Relaxed surfaces of K2Si4O9 (P63/m)

Miller indices refer to the conventional cell with roughly a = 6.6 Å, c = 9.5 Å. A slab's termination, or an adsorbate's site, needn't be the most stable one. Unless it was free, the lattice is the bulk crystal's, which may come from another functional.

A (11-20) slab (16 K, 72 O and 32 Si atoms), relaxed in r2SCAN+rVV10 with the first 50 atoms held:
120
Lattice="9.5134 0 0 0 11.3975 0 0 0 29.7459" pbc="T T F"
O 2.378 2.781 12.095
O 5.764 1.218 12.412
O 8.506 1.218 12.412
O 5.764 10.082 12.581
O 8.506 10.082 12.581
O 2.378 5.289 12.912
Si 7.135 9.32 12.873
Si 0 0 13.228
Si 4.757 0 13.228
K 5.295 3.799 13.228
K 8.976 3.799 13.228
K 0.538 7.598 13.228
K 4.219 7.598 13.228
O 7.135 6.109 13.543
Si 2.378 2.078 13.582
O 1.007 1.316 13.875
O 3.749 1.316 13.875
O 1.007 10.179 14.044
O 3.749 10.179 14.044
O 7.135 8.616 14.36
Si 2.378 4.967 14.541
O 5.764 0.098 14.691
O 8.506 0.098 14.691
O 2.378 3.327 14.676
Si 2.378 10.052 14.85
Si 7.135 7.045 14.896
O 7.135 2.371 15.07
O 1.007 5.601 15.055
O 3.749 5.601 15.055
Si 7.135 0.732 15.205
O 2.378 8.48 15.386
O 5.764 6.917 15.702
O 8.506 6.917 15.702
O 5.764 4.383 15.871
O 8.506 4.383 15.871
Si 7.135 3.621 16.164
O 2.378 10.988 16.203
K 0.538 1.9 16.518
K 4.219 1.9 16.518
Si 0 5.699 16.518
Si 4.757 5.699 16.518
K 5.295 9.498 16.518
K 8.976 9.498 16.518
O 7.135 0.41 16.833
Si 2.378 7.776 16.873
O 1.007 7.014 17.165
O 3.749 7.014 17.165
O 1.007 4.481 17.334
O 3.749 4.481 17.334
O 7.135 2.918 17.651
O 7.135 8.236 7.253
O 5.715 0.242 8.049
O 8.555 0.242 8.049
K 4.8 9.408 7.966
K 9.47 9.408 7.966
Si 7.135 7.221 8.402
Si 7.135 0.727 8.539
O 7.135 2.425 8.515
O 5.754 6.828 9.062
O 8.517 6.828 9.062
O 5.746 4.452 9.379
O 8.524 4.452 9.379
Si 7.135 3.62 9.564
O 2.378 9.49 9.805
K 0.341 1.624 9.863
K 4.415 1.624 9.863
Si 4.883 5.727 10.105
Si 9.387 5.727 10.105
O 7.135 0.499 10.232
O 1.064 7.019 10.2
O 3.693 7.019 10.2
Si 2.378 7.922 10.447
O 1.043 4.579 10.673
O 3.714 4.579 10.673
O 7.135 2.983 11.108
Si 2.378 10.266 11.398
Si 2.378 4.357 11.543
O 5.734 5.895 11.512
O 8.537 5.895 11.512
Si 7.135 1.354 11.576
O 1.071 11.147 11.711
O 3.685 11.147 11.711
O 7.135 8.087 11.773
Si 7.135 6.515 11.986
O 2.378 8.65 11.954
O 7.135 8.446 17.792
Si 2.378 10.582 17.76
O 5.828 5.949 18.035
O 8.442 5.949 18.035
O 2.378 9.009 17.973
Si 7.135 1.341 18.203
Si 2.378 4.345 18.169
O 0.977 11.201 18.234
O 3.78 11.201 18.234
Si 7.135 6.83 18.348
O 2.378 2.716 18.638
O 5.8 1.119 19.073
O 8.47 1.119 19.073
Si 7.135 9.175 19.299
O 2.378 5.2 19.514
O 5.82 10.077 19.546
O 8.45 10.077 19.546
Si 0.126 11.37 19.641
Si 4.63 11.37 19.641
K 5.098 4.075 19.883
K 9.172 4.075 19.883
O 7.135 7.606 19.941
Si 2.378 2.079 20.182
O 0.99 1.247 20.367
O 3.767 1.247 20.367
O 0.997 10.268 20.684
O 3.76 10.268 20.684
O 2.378 3.274 21.231
Si 2.378 4.972 21.207
Si 2.378 9.875 21.344
O 0.959 5.457 21.697
O 3.798 5.457 21.697
K 0.043 7.689 21.78
K 4.713 7.689 21.78
O 2.378 8.86 22.493

A (10-11) slab (12 K, 54 O and 24 Si atoms), relaxed in r2SCAN+rVV10 with the first 37 atoms held:
90
Lattice="6.5803 0 0 3.2902 11.0897 0 0 0 30.0169" pbc="T T F"
O 5.448 8.772 12.27
K 3.29 10.804 12.459
O 2.474 1.39 12.669
O 6.896 2.982 12.68
O 8.028 8.492 12.738
Si 5.267 2.816 12.956
O 4.106 6.723 13.023
O 4.753 4.318 13.117
Si 1.668 2.501 13.483
Si 3.29 5.233 13.551
Si 4.912 7.965 13.618
O 1.827 6.147 13.985
O 2.474 3.743 14.078
Si 7.894 7.649 14.145
O 5.132 1.974 14.363
O 6.265 7.484 14.421
O 4.106 9.075 14.432
K 6.58 10.751 14.642
O 1.132 1.693 14.831
O 3.937 5.421 15.197
Si 6.226 1.332 15.435
O 8.408 8.499 15.394
O 9.224 10.854 15.384
K 6.58 4.718 15.457
Si 3.29 9.313 15.995
K 3.29 2.819 16.533
Si 3.645 6.205 16.555
O 3.937 7.773 16.606
O 4.753 10.127 16.596
O 5.933 2.116 16.793
O 2.158 5.844 17.159
K 6.58 7.876 17.348
O 3.606 0.053 17.569
O 4.738 5.563 17.627
O 9.055 9.552 17.557
Si 5.267 10.978 17.845
O 7.396 3.794 17.912
O 3.081 5.564 7.548
K 5.86 2.241 7.712
O 6.275 5.016 7.794
O 1.155 0.668 7.896
O 7.584 7.273 7.95
Si 7.958 5.737 8.098
Si 4.706 5.676 8.24
O 5.109 7.214 8.409
O 7.555 9.577 8.524
Si 6.443 8.299 8.782
O 5.232 9.405 9.177
Si 4.566 10.911 9.189
O 4.163 1.069 9.532
O 1.628 5.164 9.59
Si 8.031 10.665 9.601
O 4.326 5.005 9.718
O 9.621 10.524 9.818
O 2.684 2.965 10.412
Si 2.897 4.529 10.44
K 3.341 7.84 10.37
O 6.922 7.793 10.359
O 1.915 0.519 10.534
Si 3.188 1.506 10.959
O 7.453 10.263 11.126
K 6.525 5.476 11.628
Si 6.91 8.833 11.59
O 4.676 1.925 11.762
O 2.684 5.132 11.892
O 1.546 1.42 17.889
Si 6.751 2.22 18.382
Si 8.242 10.67 18.38
Si 1.576 5.072 18.478
O 5.765 0.881 18.886
O 7.235 6.191 19.141
Si 4.501 5.004 19.162
O 5.098 10.199 19.246
O 5.228 3.557 19.346
O 2.899 4.684 19.353
O 7.693 9.964 19.762
K 3.118 8.045 19.928
O 7.261 2.433 20.036
O 5.926 8.054 20.325
O 4.9 5.958 20.379
Si 6.176 9.64 20.436
K 3.218 1.747 20.581
Si 6.636 6.491 20.707
Si 6.154 3.36 20.834
O 6.846 4.765 21.227
K 6.524 0.206 21.64
O 7.829 7.027 21.62
O 5.87 10.491 21.709
O 5.273 2.612 21.887
K 2.747 5.157 22.292

A (11-22) slab (16 K, 72 O and 32 Si atoms), relaxed in r2SCAN+rVV10 with the first 56 atoms held:
120
Lattice="11.3975 0 0 0 11.5675 0 0 0 29.3074" pbc="T T F"
O 6.917 0.748 12.046
O 7.014 3.237 11.989
O 9.026 4.82 12.11
Si 10.666 4.744 12.22
K 1.9 2.483 12.254
K 3.799 8.266 12.254
O 8.616 10.424 12.369
O 11.3 6.163 12.578
O 0.098 0.172 12.878
Si 7.776 4.198 13.009
O 6.109 9.96 13.041
O 10.082 8.285 13.053
O 1.218 8.189 13.192
O 4.481 5.588 13.41
O 7.014 5.492 13.549
O 10.988 3.817 13.56
Si 9.32 9.578 13.592
O 5.601 2.037 13.724
O 5.796 7.613 14.024
O 8.48 3.352 14.232
K 1.9 5.51 14.348
K 3.799 11.294 14.348
Si 6.431 9.033 14.381
O 8.07 8.956 14.492
O 10.179 1.461 14.556
Si 1.346 8.857 14.635
O 10.082 10.54 14.613
Si 0 0.169 14.654
O 1.316 1.365 14.695
Si 10.052 3.048 14.673
Si 5.699 5.952 14.654
O 3.327 2.948 14.816
O 1.218 10.444 14.752
Si 4.967 2.872 14.926
K 7.598 0.611 14.96
K 9.498 6.395 14.96
O 2.918 8.553 15.075
O 5.601 4.292 15.284
O 5.796 9.868 15.584
Si 2.078 2.326 15.715
O 0.41 8.088 15.747
O 4.383 6.413 15.759
O 6.917 6.317 15.898
O 10.179 3.716 16.116
O 5.289 1.945 16.266
O 1.316 3.62 16.255
Si 3.621 7.707 16.298
O 11.3 0.165 16.43
O 0.098 5.741 16.73
O 2.781 1.481 16.938
K 7.598 3.638 17.054
Si 0.732 7.161 17.087
K 9.498 9.422 17.054
O 2.371 7.085 17.197
O 4.383 8.668 17.319
O 4.481 11.157 17.262
O 0.953 1.767 8.007
K 3.075 3.436 8.074
K 1.259 8.309 8.135
O 4.92 5.601 8.202
O 1.697 10.646 8.285
K 10.915 3.653 8.654
Si 1.367 0.508 8.846
O 1.556 5.367 8.903
Si 4.712 6.51 9.418
O 5.653 8.013 9.385
O 2.859 1.044 9.638
O 3.262 7.164 9.808
Si 5.556 9.484 9.87
O 4.27 10.323 10.064
Si 1.967 6.108 10.209
O 0.431 0.333 10.269
O 6.878 10.055 10.508
Si 3.479 0.11 10.749
O 0.902 7.264 10.713
O 5.256 5.938 10.899
O 11.382 4.069 11.015
O 0.078 9.458 11.38
O 2.753 5.29 11.476
K 7.688 7.054 11.52
O 4.569 0.935 11.603
Si 0.647 10.977 11.571
O 4.59 3.396 11.737
O 2.393 10.952 11.737
Si 4.332 4.999 11.909
Si 7.111 10.777 12.001
Si 5.742 2.121 12.099
Si 0.099 7.859 12.06
Si 11.307 3.961 17.24
Si 5.683 9.829 17.219
Si 7.05 6.919 17.396
Si 4.364 1.236 17.474
O 6.834 8.515 17.473
Si 10.719 0.922 17.749
O 6.945 10.886 17.659
O 9.052 0.851 17.776
O 8.706 6.604 17.792
K 2.001 10.547 17.783
O 11.318 2.412 17.937
O 0.154 8.043 18.339
O 6.184 6.036 18.418
O 10.445 4.614 18.562
K 4.008 4.544 18.673
O 4.602 1.947 18.834
Si 7.956 11.554 18.76
Si 9.294 5.646 19.032
O 11.211 11.565 19.045
O 8.996 10.322 19.342
Si 10.798 8.044 19.741
O 8.077 4.937 19.765
O 7.296 0.672 19.971
Si 6.649 5.928 20.085
O 10.097 6.707 20.096
Si 10.285 10.899 20.264
O 7.181 7.338 20.544
O 11.043 9.334 20.555
O 5.546 5.016 20.723
K 6.022 2.531 20.977
K 7.44 9.694 21.505
O 9.99 11.527 21.621

A (0001) slab (16 K, 72 O and 32 Si atoms), relaxed in r2SCAN+rVV10:
120
Lattice="6.5803 0 0 0 11.3975 0 0 0 34.5869" pbc="T T F"
K 5.746 5.598 7.615
K 2.47 8.405 7.746
O 4.751 0.398 8.24
O 1.464 6.286 8.554
O 3.874 4.647 8.82
O 4.496 7.637 8.819
O 0.544 1.228 8.962
O 0.33 9.979 8.997
Si 6.122 11.369 9.043
Si 4.177 0.938 9.723
O 2.697 0.496 10.11
O 4.486 2.434 10.122
O 2.013 3.096 10.131
Si 3.538 3.836 10.077
Si 1.231 6.509 10.077
Si 1.476 1.6 10.24
Si 4.928 7.26 10.271
O 6.203 6.237 10.403
O 1.528 8.155 10.434
O 5.291 0.021 10.512
Si 0.41 9.298 10.532
O 5.582 8.682 10.939
O 1.83 5.743 11.369
O 3.995 6.916 11.535
O 3.885 4.352 11.579
O 0.866 10.365 11.641
O 0.779 1.406 11.669
K 6.47 4.005 11.85
K 3.381 9.515 11.958
Si 3.2 5.698 12.449
Si 0.266 0.151 12.742
K 3.339 2.139 13.02
K 6.536 7.394 13.078
O 5.783 10.37 13.436
O 5.906 1.391 13.544
O 2.311 4.514 13.461
O 2.547 7.015 13.521
O 4.62 5.58 13.631
O 1.567 0.135 13.773
O 4.465 8.541 14.706
Si 2.97 7.823 14.822
O 1.913 9.112 14.842
Si 5.036 10.092 14.845
Si 1.619 4.412 14.881
Si 6.22 2.12 14.95
O 1.112 2.833 14.975
O 5.102 3.337 15.041
Si 5.205 4.991 14.981
O 0.253 5.32 14.955
Si 2.101 10.716 15.049
O 3.71 11.043 15.004
O 2.528 4.581 16.182
O 5.909 10.138 16.176
O 6.027 1.26 16.273
O 2.747 7.138 16.251
O 4.784 5.657 16.38
O 1.583 11.242 16.456
K 0.041 7.617 16.696
K 3.305 1.963 16.772
Si 3.266 5.766 17.266
Si 0.024 11.33 17.32
K 6.566 3.735 17.814
K 3.249 9.48 17.89
O 1.707 5.854 18.131
O 5.087 0.042 18.206
O 3.844 4.439 18.314
O 0.544 9.958 18.336
O 0.762 1.118 18.405
O 3.962 6.959 18.411
O 4.769 2.362 19.546
Si 1.19 6.38 19.538
O 3.037 0.379 19.632
Si 4.666 0.708 19.606
O 2.179 2.866 19.611
Si 3.65 3.579 19.636
O 6.16 6.053 19.583
Si 1.672 1.287 19.706
Si 4.835 7.005 19.741
O 1.377 7.984 19.745
Si 0.321 9.274 19.765
O 5.406 8.555 19.881
O 1.723 5.564 20.813
O 5.251 0.119 20.956
O 3.964 4.307 21.043
O 0.979 1.185 21.126
O 0.744 10.081 21.065
O 4.088 6.726 21.151
K 3.335 9.702 21.509
K 6.532 3.56 21.567
Si 3.024 5.548 21.844
Si 0.09 0.001 22.138
K 6.489 7.582 22.628
K 3.401 1.694 22.737
O 2.511 4.292 22.918
O 2.424 6.731 22.946
O 5.985 1.347 23.008
O 5.876 10.18 23.052
O 1.46 11.354 23.217
O 4.288 8.414 23.648
O 4.58 5.678 24.075
Si 2.88 7.798 24.055
O 1.762 8.941 24.153
O 3.668 10.859 24.184
Si 1.814 4.099 24.347
Si 4.943 9.836 24.316
Si 6.332 1.863 24.51
O 1.278 2.603 24.456
O 5.384 3.265 24.465
O 0.593 5.203 24.477
Si 2.06 10.587 24.51
Si 5.693 4.761 24.864
Si 3.748 5.727 25.544
O 2.747 4.47 25.625
O 2.961 7.118 25.59
O 5.996 1.051 25.767
O 5.375 9.46 25.767
O 1.826 10.811 26.033
O 5.12 5.301 26.347
K 0.82 8.691 26.841
K 4.125 0.1 26.972

A (10-10) slab (8 K, 36 O and 16 Si atoms), relaxed in r2SCAN+rVV10:
60
Lattice="6.5803 0 0 0 9.5134 0 0 0 26.8209" pbc="T T F"
O 4.769 7.135 7.845
K 6.384 4.949 8.232
K 6.384 9.321 8.232
O 0.607 2.378 8.292
Si 3.514 7.135 8.738
O 2.665 5.822 9.116
O 2.665 8.448 9.116
O 4.144 1.068 9.399
O 4.144 3.689 9.399
Si 1.073 2.378 9.779
Si 4.645 2.378 10.195
Si 3.188 0 10.39
O 1.782 1.019 10.377
O 1.782 3.738 10.377
Si 3.188 4.757 10.39
O 4.68 5.792 10.599
O 4.68 8.478 10.599
O 6.189 2.378 10.712
O 0.306 7.135 10.929
Si 5.274 7.135 11.216
O 2.451 5.739 11.7
O 2.451 8.531 11.7
O 3.961 1.136 11.767
O 3.961 3.621 11.767
Si 1.673 7.135 11.813
K 0.082 0.495 12.458
K 0.082 4.262 12.458
Si 3.613 2.378 12.729
O 5.16 7.135 12.875
O 2.135 2.378 13.404
O 1.155 7.135 13.417
O 4.71 2.378 13.946
Si 6.258 7.135 14.092
K 3.208 5.252 14.363
K 3.208 9.018 14.363
Si 1.617 2.378 15.008
O 0.839 0.983 15.121
O 0.839 3.774 15.121
O 5.91 5.893 15.054
O 5.91 8.378 15.054
Si 4.597 2.378 15.605
O 2.984 2.378 15.891
O 3.681 7.135 16.109
O 5.19 1.035 16.222
O 5.19 3.722 16.222
Si 0.102 0 16.431
Si 0.102 4.756 16.431
O 1.508 5.775 16.444
O 1.508 8.495 16.444
Si 5.225 7.135 16.626
Si 2.217 7.135 17.042
O 5.726 5.824 17.422
O 5.726 8.446 17.422
O 0.626 1.065 17.705
O 0.626 3.692 17.705
Si 6.357 2.378 18.083
O 2.684 7.135 18.529
K 3.486 0.192 18.589
K 3.486 4.565 18.589
O 5.101 2.378 18.976

A (10-13) slab (16 K, 72 O and 32 Si atoms), relaxed in r2SCAN+rVV10 with the first 51 atoms held:
120
Lattice="6.5803 0 0 3.2902 19.5649 0 0 0 26.845" pbc="T T F"
O 5.118 5.201 11.297
O 4.738 7.854 11.389
K 6.58 13.84 11.396
O 3.606 17.697 11.356
Si 8.557 17.415 11.513
O 3.937 10.279 11.609
O 2.643 0.306 11.715
K 6.58 1.045 11.841
Si 3.29 11.919 11.849
Si 4.958 16.879 11.811
K 3.29 3.228 11.858
Si 1.622 6.958 11.888
O 7.227 3.966 11.984
O 2.643 13.558 12.09
Si 4.604 6.422 12.186
O 2.975 6.14 12.343
K 6.58 9.997 12.303
O 8.423 15.983 12.31
O 8.043 18.636 12.402
O 4.423 15.505 12.575
O 4.753 12.323 12.777
Si 2.936 14.891 12.917
O 5.764 17.657 12.947
O 7.396 7.513 13.148
Si 6.58 19.211 13.235
O 2.474 11.344 13.322
O 4.106 1.2 13.523
Si 6.935 3.967 13.553
O 5.118 6.534 13.693
O 5.448 3.352 13.895
O 1.827 0.221 14.068
O 6.896 12.717 14.127
O 1.448 2.875 14.16
K 3.29 8.86 14.167
Si 5.267 12.435 14.284
O 7.227 5.299 14.38
O 2.643 14.891 14.486
Si 6.58 6.939 14.62
Si 8.248 11.899 14.582
K 6.58 15.63 14.612
K 3.29 17.813 14.629
Si 4.912 1.979 14.659
O 7.227 18.551 14.755
O 5.933 8.578 14.861
Si 1.314 1.442 14.957
O 6.265 1.161 15.114
K 3.29 5.017 15.074
O 5.132 11.003 15.081
O 4.753 13.656 15.173
O 7.713 10.525 15.346
O 1.463 7.343 15.548
K 8.278 13.925 7.298
O 4.802 11.614 7.875
O 6.283 1.967 7.98
O 6.706 16.311 7.959
O 3.653 2.941 8.126
O 8.439 11.356 8.126
K 3.724 16.857 8.244
O 4.185 14.321 8.328
K 3.34 5.335 8.414
K 6.633 7.824 8.724
Si 4.948 13.044 8.735
Si 4.827 2.214 8.803
O 5.814 5.449 8.909
O 6.576 12.984 9.13
Si 0.644 2.581 9.183
O 3.975 9.322 9.281
Si 4.763 10.754 9.253
Si 6.624 17.087 9.293
O 5.834 18.545 9.305
Si 7.58 11.571 9.394
O 1.271 4.017 9.493
O 4.287 0.884 9.656
O 1.591 1.387 9.714
O 6.321 10.435 9.682
O 8.097 17.341 9.978
Si 2.81 0.375 10.108
O 5.779 2.879 10.087
O 4.299 12.156 10.142
Si 6.487 4.898 10.264
O 5.786 16.332 10.535
O 7.424 6.247 10.714
Si 3.638 8.922 10.842
O 8.373 11.62 10.837
O 2.164 8.333 11.091
Si 6.226 9.926 15.649
O 2.406 12.643 15.769
O 4.221 2.635 15.937
O 5.785 6.373 16.127
Si 3.332 13.975 16.147
O 4.146 16.23 16.352
Si 7.083 18.68 16.4
O 1.777 1.381 16.513
O 2.27 3.685 16.776
K 6.401 3.986 16.865
O 3.551 7.548 16.898
O 8.604 15.032 16.877
O 8.379 17.75 16.886
O 5.654 18.158 16.988
Si 3.155 2.123 17.101
Si 1.953 7.277 17.106
O 4 0.574 17.203
O 5.904 9.802 17.212
Si 9.286 16.415 17.262
Si 4.888 6.779 17.385
O 4.019 13.615 17.551
Si 5.115 16.717 17.659
O 4.387 5.274 17.942
K 6.608 13.485 17.934
Si 2.95 4.51 17.976
O 1.899 5.81 17.986
O 7.964 8.436 18.059
K 6.576 0.061 18.234
O 6.286 15.938 18.274
K 3.875 11.207 18.544
O 3.654 16.977 18.515
O 3.407 2.942 18.595
O 5.603 7.573 18.571
Si 6.48 9.002 18.56
O 6.356 9.957 19.76

A (10-13) slab (24 K, 108 O and 48 Si atoms), relaxed in r2SCAN+rVV10 with the first 66 atoms held:
180
Lattice="6.5803 0 0 3.2902 19.5649 0 0 0 32.3871" pbc="T T F"
O 7.396 7.513 13.148
Si 6.58 19.211 13.235
O 2.474 11.344 13.322
O 4.106 1.2 13.523
Si 6.935 3.967 13.553
O 5.118 6.534 13.693
O 5.448 3.352 13.895
O 1.827 0.221 14.068
O 6.896 12.717 14.127
O 1.448 2.875 14.16
K 3.29 8.86 14.167
Si 5.267 12.435 14.284
O 7.227 5.299 14.38
O 2.643 14.891 14.486
Si 6.58 6.939 14.62
Si 8.248 11.899 14.582
K 6.58 15.63 14.612
K 3.29 17.813 14.629
Si 4.912 1.979 14.659
O 7.227 18.551 14.755
O 5.933 8.578 14.861
Si 1.314 1.442 14.957
O 6.265 1.161 15.114
K 3.29 5.017 15.074
O 5.132 11.003 15.081
O 4.753 13.656 15.173
O 7.713 10.525 15.346
O 1.463 7.343 15.548
Si 6.226 9.911 15.688
O 2.474 12.677 15.718
O 4.106 2.534 15.919
Si 3.29 14.231 16.006
O 5.764 6.364 16.093
O 4.106 15.786 16.294
Si 6.935 18.552 16.324
O 1.827 1.555 16.464
O 5.448 17.937 16.666
O 8.408 14.807 16.839
K 6.58 3.881 16.938
O 3.606 7.737 16.898
O 8.028 17.46 16.931
Si 1.977 7.456 17.055
O 3.937 0.32 17.151
O 5.933 9.912 17.257
Si 3.29 1.959 17.391
Si 4.958 6.919 17.353
K 3.29 10.65 17.383
K 6.58 12.833 17.4
Si 4.912 16.564 17.43
O 3.937 13.572 17.526
O 2.643 3.599 17.632
Si 7.894 16.027 17.728
K 6.58 0.038 17.845
O 1.842 6.023 17.852
O 1.463 8.677 17.944
O 6.265 15.746 17.885
O 4.423 5.546 18.117
O 4.753 2.364 18.319
Si 2.936 4.931 18.459
O 5.764 7.698 18.489
O 4.106 17.119 18.69
Si 6.58 9.252 18.777
O 2.474 1.385 18.864
O 7.396 10.806 19.065
Si 3.645 13.572 19.095
O 8.408 16.14 19.235
K 8.257 13.971 7.415
O 6.257 1.941 7.961
O 4.8 11.748 7.963
O 6.869 16.176 8.058
O 3.63 2.908 8.24
O 8.379 11.487 8.226
K 3.636 16.938 8.3
K 3.312 5.271 8.521
O 4.137 14.412 8.577
Si 4.807 2.096 8.812
K 6.493 7.728 8.828
Si 4.905 13.125 8.931
O 5.797 5.311 9.052
Si 0.592 2.454 9.231
O 3.941 9.378 9.322
Si 4.74 10.795 9.274
O 5.789 18.373 9.309
O 6.513 13.049 9.385
Si 6.681 16.975 9.369
O 4.242 0.686 9.48
Si 7.517 11.634 9.501
O 1.239 3.875 9.581
O 1.547 1.228 9.685
O 6.284 10.456 9.721
Si 2.792 0.237 10.046
O 8.129 17.354 10.061
O 5.746 2.615 10.161
O 4.211 12.113 10.23
Si 6.527 4.817 10.406
O 5.862 16.228 10.628
O 7.449 6.211 10.741
Si 3.632 8.923 10.877
O 8.314 11.611 10.939
O 2.154 8.323 11.086
O 4.72 7.79 11.324
O 5.101 5.104 11.417
O 3.7 17.653 11.383
K 3.237 3.157 11.621
Si 8.666 17.422 11.573
O 2.725 0.213 11.658
O 3.883 10.233 11.744
K 6.711 13.926 11.707
Si 1.637 6.96 11.902
Si 3.238 11.896 11.873
Si 5.013 16.825 11.869
K 6.588 0.93 12.001
O 7.206 3.996 11.969
O 2.771 13.556 12.051
Si 4.583 6.373 12.201
K 6.618 9.948 12.339
O 8.5 15.97 12.317
O 2.963 6.164 12.405
O 8.114 18.604 12.468
O 4.504 15.485 12.673
O 4.761 12.298 12.767
Si 3.004 14.876 12.92
O 5.819 17.634 12.969
O 8.742 12.934 19.318
O 5.09 9.841 19.545
O 6.887 2.741 19.633
O 4.719 12.458 19.69
Si 5.268 2.485 19.813
K 3.21 7.987 19.922
O 3.882 14.894 19.939
K 6.494 18.516 19.878
O 2.671 4.889 20.041
Si 1.622 1.896 20.114
Si 8.253 11.602 20.118
Si 3.241 16.539 20.196
K 6.533 14.873 20.349
K 6.606 5.667 20.439
Si 4.561 11.022 20.444
O 9.179 18.15 20.353
O 7.124 8.733 20.47
O 5.095 1.042 20.586
O 4.722 3.725 20.638
O 2.959 10.738 20.617
O 1.074 0.492 20.794
Si 9.456 19.504 21.143
O 2.327 2.662 21.324
O 4.627 16.84 21.284
O 7.582 12.279 21.404
Si 3.286 4.014 21.611
O 8.929 15.949 21.637
O 4.136 6.581 21.797
O 5.084 11.079 21.98
Si 7.08 8.848 22.093
O 5.67 13.448 22.152
O 2.083 5.164 22.368
O 1.801 7.906 22.523
K 3.15 13.621 22.454
O 6.774 17.156 22.525
Si 6.466 11.828 22.553
O 9.177 19.376 22.709
Si 2.735 6.561 22.754
O 5.677 8.38 22.792
O 7.312 10.326 22.817
Si 5.189 16.869 22.799
O 4.014 3.68 23.003
Si 8.129 16.375 22.95
Si 5.112 6.854 23.154
K 6.616 3.514 23.414
O 6.29 5.941 23.525
Si 6.222 14.158 23.484
O 7.664 14.901 23.568
O 5.139 15.407 23.66
O 4.66 18.081 23.715
K 3.398 9.702 23.827
K 3.888 1.309 24.086
O 3.683 6.983 24.066
O 6.556 12.597 24.088
O 8.9 17.175 24.094
Si 3.137 18.632 24.103
O 6.206 0.06 25.259

A (10-10) slab (12 K, 54 O and 24 Si atoms), relaxed in r2SCAN+rVV10 with the first 40 atoms held:
90
Lattice="6.5803 0 0 0 9.5134 0 0 0 32.5197" pbc="T T F"
K 0 0.538 12.461
K 0 4.219 12.461
Si 3.645 2.378 12.639
O 5.132 7.135 12.932
O 2.158 2.378 13.342
O 1.132 7.135 13.479
O 4.738 2.378 13.889
Si 6.226 7.135 14.182
K 3.29 5.295 14.36
K 3.29 8.976 14.36
Si 1.622 2.378 14.914
O 5.933 5.764 14.944
O 5.933 8.506 14.944
O 0.816 1.007 15.042
O 0.816 3.749 15.042
Si 4.604 2.378 15.528
O 2.975 2.378 15.85
O 5.118 1.007 16.162
O 5.118 3.749 16.162
Si 0 0 16.26
Si 0 4.757 16.26
O 1.463 5.764 16.357
O 1.463 8.506 16.357
O 3.606 7.135 16.67
Si 1.977 7.135 16.992
O 5.764 5.764 17.478
O 5.764 8.506 17.478
O 0.647 1.007 17.575
O 0.647 3.749 17.575
Si 4.958 7.135 17.606
K 3.29 0.538 18.159
K 3.29 4.219 18.159
Si 0.355 2.378 18.338
O 1.842 7.135 18.631
O 5.448 2.378 19.041
O 4.423 7.135 19.177
O 1.448 2.378 19.587
Si 2.936 7.135 19.881
K 0 5.295 20.059
K 0 8.976 20.059
O 4.911 7.135 7.946
O 0.012 2.378 8.577
K 0.066 5.274 8.55
K 0.066 8.996 8.55
Si 3.639 7.135 8.825
O 2.783 5.81 9.139
O 2.783 8.46 9.139
O 4.321 1.031 9.379
O 4.321 3.726 9.379
Si 5.164 2.378 9.532
Si 1.045 2.378 9.92
O 1.838 1.018 10.18
O 1.838 3.739 10.18
Si 3.304 0.042 10.46
Si 3.304 4.715 10.46
O 4.725 5.797 10.652
O 4.725 8.473 10.652
O 6.22 2.378 10.86
O 0.302 7.135 10.965
Si 5.285 7.135 11.308
O 2.42 5.741 11.683
O 2.42 8.529 11.683
O 3.849 1.007 11.852
O 3.849 3.75 11.852
Si 1.663 7.135 11.877
Si 4.918 2.378 20.643
O 2.732 5.764 20.668
O 2.732 8.506 20.668
O 4.16 0.984 20.837
O 4.16 3.772 20.837
Si 1.296 2.378 21.212
O 6.279 2.378 21.555
O 0.36 7.135 21.66
O 1.855 1.04 21.868
O 1.855 3.716 21.868
Si 3.277 4.799 22.06
Si 3.277 9.471 22.06
O 4.743 5.775 22.34
O 4.743 8.495 22.34
Si 5.535 7.135 22.599
Si 1.417 7.135 22.987
O 2.26 5.787 23.141
O 2.26 8.483 23.141
O 3.797 1.053 23.38
O 3.797 3.704 23.38
Si 2.941 2.378 23.694
O 6.569 7.135 23.943
K 6.514 0.517 23.969
K 6.514 4.24 23.969
O 1.669 2.378 24.574
